Relaxed structures: F-43m ErNiSb(110) on I-42d CuGaSe2(110)

3 cells of ErNiSb(110) on 2 of CuGaSe2(110), with [1-1-2] along [1-10]; the film is strained by +3.3% and +2.0% in the plane and −1.7% along its normal. The learned potential PET-MAD placed the film on the substrate, for up to three pairs of terminations. DFT then relaxed up to 6 Å on each side of the interface, with the rest of the substrate held and the rest of the film rigid, and the same atoms of each slab alone.

The interface (24 Cu, 30 Er, 24 Ga, 30 Ni, 30 Sb and 48 Se atoms), relaxed in r2SCAN+rVV10:
186
Lattice="4.6083 6.4309 0 -8.9742 6.4309 0 0 0 57.6" pbc="T T F"
Se -3.401 2.473 6.706
Se -5.584 8.904 6.706
Se -7.938 5.701 7.048
Se -1.146 5.7 7.048
Ga -5.898 6.819 7.627
Ga 0.893 6.819 7.627
Cu -1.494 3.41 7.652
Cu -3.676 9.841 7.652
Cu -6.474 9.459 8.848
Cu 0.317 9.459 8.848
Ga -2.25 6.434 9.046
Ga 4.541 6.435 9.046
Se 0.098 2.423 9.061
Se -4.485 5.522 9.057
Se 2.306 5.522 9.057
Se -2.085 8.853 9.061
Ga -1.067 3.226 11.016
Se -7.863 5.647 11.036
Se -1.071 5.647 11.036
Cu -5.586 6.423 11.002
Cu 1.205 6.423 11.002
Se -5.537 8.832 10.992
Se 1.254 8.832 10.992
Ga -3.25 9.657 11.016
Cu 0 0 12.995
Se 0.021 2.399 13.01
Ga -4.487 3.215 12.995
Ga 2.304 3.215 12.995
Se -4.448 5.639 12.98
Se 2.343 5.639 12.98
Cu -2.183 6.431 12.995
Se -2.161 8.83 13.01
Se -3.356 2.424 14.988
Cu -1.091 3.215 14.973
Se -1.07 5.615 14.957
Ga -5.579 6.431 14.973
Ga 1.213 6.431 14.973
Se -5.539 8.855 14.988
Cu -3.274 9.646 14.973
Se -3.253 12.045 14.957
Se 0.039 2.424 16.935
Se -2.144 8.855 16.935
Ga 0 0 16.951
Cu -4.487 3.215 16.951
Cu 2.304 3.215 16.951
Se -4.466 5.615 16.966
Se 2.326 5.615 16.966
Ga -2.183 6.431 16.951
Ga -1.091 3.215 18.929
Se -7.843 5.639 18.944
Se -1.052 5.639 18.944
Cu -5.579 6.431 18.929
Cu 1.213 6.431 18.929
Se -5.557 8.83 18.913
Se 1.234 8.83 18.913
Ga -3.274 9.646 18.929
Cu 0 0 20.907
Se 0.021 2.399 20.922
Ga -4.487 3.215 20.907
Ga 2.304 3.215 20.907
Se -4.448 5.639 20.891
Se 2.343 5.639 20.891
Cu -2.183 6.431 20.907
Se -2.161 8.83 20.922
Se -3.356 2.424 22.9
Cu -1.091 3.215 22.884
Se -1.07 5.615 22.869
Ga -5.579 6.431 22.884
Ga 1.213 6.431 22.884
Se -5.539 8.855 22.9
Cu -3.274 9.646 22.884
Se -3.253 12.045 22.869
Ga -0.006 0.065 24.837
Cu 2.232 3.244 24.792
Se -4.414 5.621 24.823
Se -2.128 8.878 24.811
Se -0.018 2.483 24.897
Cu -4.471 3.216 24.889
Se 2.349 5.633 24.909
Ga -2.109 6.461 24.897
Cu -5.604 6.678 26.639
Ga -3.39 9.649 26.723
Se -7.808 5.69 26.792
Ga -1.229 3.31 26.862
Se -0.849 5.714 26.875
Se 1.166 8.771 26.861
Se -5.702 9.046 26.916
Cu 1.483 6.381 27.087
Se -4.048 5.641 28.23
Cu 4.394 6.538 28.491
Se -2.38 9.073 28.772
Cu -1.921 6.663 28.869
Se -0.387 2.402 28.98
Ga -4.419 3.248 28.999
Ga -5.524 7.531 29.018
Se 2.441 5.458 29.132
Er 2.272 7.87 30.835
Er -5.095 10.114 30.755
Er -3.749 5.729 31.01
Sb -0.709 6.806 31.147
Ni -6.096 7.434 31.211
Sb -6.66 4.817 31.312
Ni 1.432 5.189 31.28
Ni 0.053 9.483 31.263
Sb 0.942 2.708 31.357
Ni -0.834 2.038 33.186
Sb 2.975 5.77 33.22
Sb -4.549 7.949 33.226
Ni -3.746 10.615 33.203
Sb -3.074 3.595 33.253
Ni -2.328 6.337 33.277
Er -7.653 6.839 33.342
Er -1.536 8.938 33.3
Er -0.144 4.736 33.352
Er -3.835 5.775 35.418
Er 2.242 7.914 35.412
Er -5.28 10.071 35.414
Sb -2.229 11.133 35.449
Sb 0.674 2.578 35.452
Ni 1.48 5.269 35.462
Sb -0.789 6.866 35.475
Ni -6.048 7.411 35.452
Ni 0.015 9.545 35.462
Ni -0.841 2.046 37.605
Sb -3.089 3.641 37.604
Er -0.076 4.705 37.605
Sb 2.975 5.784 37.604
Ni -2.296 6.333 37.605
Er -7.595 6.849 37.605
Sb -4.544 7.928 37.604
Er -1.531 8.992 37.605
Ni -3.751 10.621 37.605
Sb 0.671 2.569 39.778
Ni 1.464 5.262 39.779
Er -3.835 5.777 39.779
Sb -0.785 6.856 39.778
Ni -6.055 7.405 39.779
Er 2.228 7.92 39.779
Ni 0.008 9.549 39.779
Er -5.291 10.064 39.779
Sb -2.24 11.143 39.778
Ni -0.841 2.046 41.952
Sb -3.089 3.641 41.951
Er -0.076 4.705 41.952
Sb 2.975 5.784 41.951
Ni -2.296 6.333 41.952
Er -7.595 6.849 41.952
Sb -4.544 7.928 41.951
Er -1.531 8.992 41.952
Ni -3.751 10.621 41.952
Sb 0.671 2.569 44.124
Ni 1.464 5.262 44.126
Er -3.835 5.777 44.126
Sb -0.785 6.856 44.124
Ni -6.055 7.405 44.126
Er 2.228 7.92 44.126
Ni 0.008 9.549 44.126
Er -5.291 10.064 44.126
Sb -2.24 11.143 44.124
Ni -0.841 2.046 46.299
Sb -3.089 3.641 46.298
Er -0.076 4.705 46.299
Sb 2.975 5.784 46.298
Ni -2.296 6.333 46.299
Er -7.595 6.849 46.299
Sb -4.544 7.928 46.298
Er -1.531 8.992 46.299
Ni -3.751 10.621 46.299
Sb 0.676 2.572 48.529
Ni 1.438 5.248 48.514
Er -3.838 5.773 48.508
Sb -0.779 6.859 48.529
Ni -6.081 7.392 48.514
Er 2.226 7.916 48.508
Ni -0.018 9.536 48.514
Er -5.293 10.06 48.508
Sb -2.235 11.146 48.529
Ni -0.903 2.016 50.534
Ni -2.359 6.304 50.534
Ni -3.814 10.591 50.534
Er -0.034 4.718 50.72
Er -7.553 6.862 50.72
Er -1.49 9.006 50.72
Sb -3.028 3.668 50.784
Sb 3.036 5.812 50.784
Sb -4.483 7.955 50.784

The strained slab of F-43m ErNiSb(110) alone (30 Er, 30 Ni and 30 Sb atoms), relaxed in r2SCAN+rVV10:
90
Lattice="4.6083 6.4309 0 -8.9742 6.4309 0 0 0 33.6" pbc="T T F"
Sb 0.756 2.693 6.979
Sb -0.699 6.981 6.979
Sb -2.155 11.268 6.979
Er -3.783 5.883 7.089
Er 2.28 8.027 7.089
Er -5.239 10.171 7.089
Ni 1.488 5.353 7.256
Ni -6.031 7.497 7.256
Ni 0.033 9.64 7.256
Ni -0.86 2.124 9.213
Sb -3.026 3.751 9.205
Er -0.038 4.804 9.202
Sb 3.038 5.895 9.205
Ni -2.315 6.411 9.213
Er -7.557 6.948 9.202
Sb -4.481 8.039 9.205
Er -1.493 9.092 9.202
Ni -3.771 10.698 9.213
Sb 0.711 2.672 11.383
Ni 1.518 5.37 11.391
Er -3.798 5.879 11.383
Sb -0.745 6.959 11.383
Ni -6 7.514 11.391
Er 2.266 8.023 11.383
Ni 0.063 9.658 11.391
Er -5.253 10.166 11.383
Sb -2.2 11.246 11.383
Ni -0.793 2.152 13.552
Sb -3.041 3.747 13.55
Er -0.028 4.811 13.551
Sb 3.022 5.89 13.55
Ni -2.248 6.44 13.552
Er -7.547 6.955 13.551
Sb -4.497 8.034 13.55
Er -1.484 9.098 13.551
Ni -3.704 10.727 13.552
Sb 0.718 2.675 15.724
Ni 1.511 5.368 15.725
Er -3.788 5.883 15.725
Sb -0.737 6.962 15.724
Ni -6.008 7.511 15.725
Er 2.276 8.027 15.725
Ni 0.056 9.655 15.725
Er -5.243 10.17 15.725
Sb -2.193 11.249 15.724
Ni -0.793 2.152 17.898
Sb -3.041 3.747 17.897
Er -0.028 4.811 17.898
Sb 3.022 5.89 17.897
Ni -2.248 6.44 17.898
Er -7.547 6.955 17.898
Sb -4.497 8.034 17.897
Er -1.484 9.098 17.898
Ni -3.704 10.727 17.898
Sb 0.718 2.675 20.07
Ni 1.511 5.368 20.072
Er -3.788 5.883 20.072
Sb -0.737 6.962 20.07
Ni -6.008 7.511 20.072
Er 2.276 8.027 20.072
Ni 0.056 9.655 20.072
Er -5.243 10.17 20.072
Sb -2.193 11.249 20.07
Ni -0.793 2.152 22.245
Sb -3.041 3.747 22.244
Er -0.028 4.811 22.245
Sb 3.022 5.89 22.244
Ni -2.248 6.44 22.245
Er -7.547 6.955 22.245
Sb -4.497 8.034 22.244
Er -1.484 9.098 22.245
Ni -3.704 10.727 22.245
Sb 0.723 2.678 24.474
Ni 1.485 5.355 24.46
Er -3.791 5.879 24.453
Sb -0.732 6.965 24.474
Ni -6.034 7.498 24.46
Er 2.273 8.023 24.453
Ni 0.03 9.642 24.46
Er -5.246 10.166 24.453
Sb -2.187 11.252 24.474
Ni -0.856 2.123 26.48
Ni -2.311 6.41 26.48
Ni -3.767 10.697 26.48
Sb -2.981 3.774 26.73
Er 0.013 4.824 26.666
Sb 3.083 5.918 26.73
Er -7.506 6.968 26.666
Sb -4.436 8.061 26.73
Er -1.442 9.112 26.666
